Relaxed structures: Pn-3m SiC2N4(110) on Cc Cu2GeSe3(010)

2 cells of SiC2N4(110) on 3 of Cu2GeSe3(010), with [001] along [001]; the film is strained by +2.6% and +1.7% in the plane and −2.9% along its normal. The learned potential PET-MAD placed the film on the substrate, for up to three pairs of terminations. DFT then relaxed up to 6 Å on each side of the interface, with the rest of the substrate held and the rest of the film rigid, and the same atoms of each slab alone.

The strained slab of Pn-3m SiC2N4(110) alone (32 C, 64 N and 16 Si atoms), relaxed in r2SCAN+rVV10:
112
Lattice="2.2289 6.4211 0 -18.0344 6.4211 0 0 0 30.72" pbc="T T F"
N -6.962 7.16 8.125
N -4.576 2.762 8.326
N -0.588 6.722 8.319
C -7.674 8.216 8.385
N 0.908 4.8 8.503
C 0.148 5.764 8.457
N -8.325 9.171 8.624
C -5.322 3.681 8.669
N -15.255 8.904 8.938
N -6.06 4.584 8.955
Si -3.58 1.657 9.121
C -14.457 8.049 9.226
Si -6.904 6.039 9.327
Si -16.621 9.885 9.448
N -13.617 7.19 9.482
N 0.151 2.374 9.683
C -1.061 2.458 9.726
C -9.735 5.929 9.704
N -10.929 6.294 9.674
N -2.26 2.506 9.817
N -8.591 5.629 9.766
Si -12.506 6.034 9.887
N -2.277 7.401 10.385
N -13.09 4.673 10.614
N -6.249 6.654 10.812
N -16.113 10.457 10.96
C -1.863 6.498 11.076
C -10.659 10.029 11.192
C -5.907 7.714 11.289
C -15.292 11.256 11.338
N -1.407 5.587 11.724
N -14.445 12.026 11.725
N -5.538 8.762 11.783
N -10.543 8.985 11.764
C -0.074 2.413 13.138
Si -7.381 3.275 13.134
N -0.809 3.366 13.125
N -5.737 3.656 13.133
C -4.588 4.021 13.138
N -3.436 4.374 13.143
Si -1.792 4.761 13.135
C -9.092 5.624 13.138
Si -16.398 6.485 13.134
N -9.826 6.577 13.125
N -14.754 6.867 13.133
C -13.606 7.232 13.138
N -12.453 7.585 13.143
Si -10.809 7.972 13.135
N -8.365 4.665 13.15
N -17.382 7.875 13.15
N -1.503 5.726 14.484
N -5.43 8.718 14.472
N -10.52 8.936 14.484
N -14.447 11.928 14.472
C -1.221 6.438 15.408
C -5.727 8.024 15.409
C -10.238 9.649 15.408
C -14.744 11.234 15.409
N -0.943 7.143 16.342
N -6.031 7.336 16.348
N -9.96 10.353 16.342
N -15.048 10.547 16.348
Si -2.873 1.669 17.695
N -1.228 2.051 17.694
C -0.08 2.416 17.699
N -3.856 3.059 17.711
C -4.583 4.018 17.699
Si -11.89 4.88 17.695
N -5.317 4.972 17.686
N -10.245 5.261 17.694
C -9.097 5.627 17.699
N -7.945 5.979 17.704
N -12.873 6.27 17.711
Si -6.3 6.366 17.696
C -13.6 7.229 17.699
N -14.334 8.182 17.686
N -16.962 9.19 17.704
Si -15.318 9.577 17.696
N -0.921 7.112 19.033
N -6.011 7.331 19.045
N -9.938 10.323 19.033
N -15.029 10.541 19.045
C -1.373 6.083 19.462
C -10.39 9.294 19.462
C -6.108 8.288 19.726
C -15.125 11.498 19.726
N -1.793 5.026 19.882
N -10.81 8.236 19.882
N -6.277 9.294 20.427
N -15.294 12.504 20.427
N -5.799 3.169 21.119
Si -7.307 3.788 21.122
N -14.816 6.38 21.119
Si -16.324 6.998 21.122
C -4.614 3.508 21.343
C -13.631 6.718 21.343
N -3.474 3.732 21.526
Si -1.928 4.494 21.498
N -12.491 6.943 21.526
Si -10.946 7.704 21.498
N -0.788 3.193 21.613
N -9.805 6.404 21.613
C 0.217 2.598 21.674
C -8.8 5.809 21.674
N -7.692 5.234 21.795
N -16.709 8.445 21.795
N -1.766 5.658 22.602
N -10.783 8.869 22.602
C -1.06 6.418 23.346
C -10.077 9.629 23.346
N -0.43 7.168 24.03
N -9.448 10.379 24.03
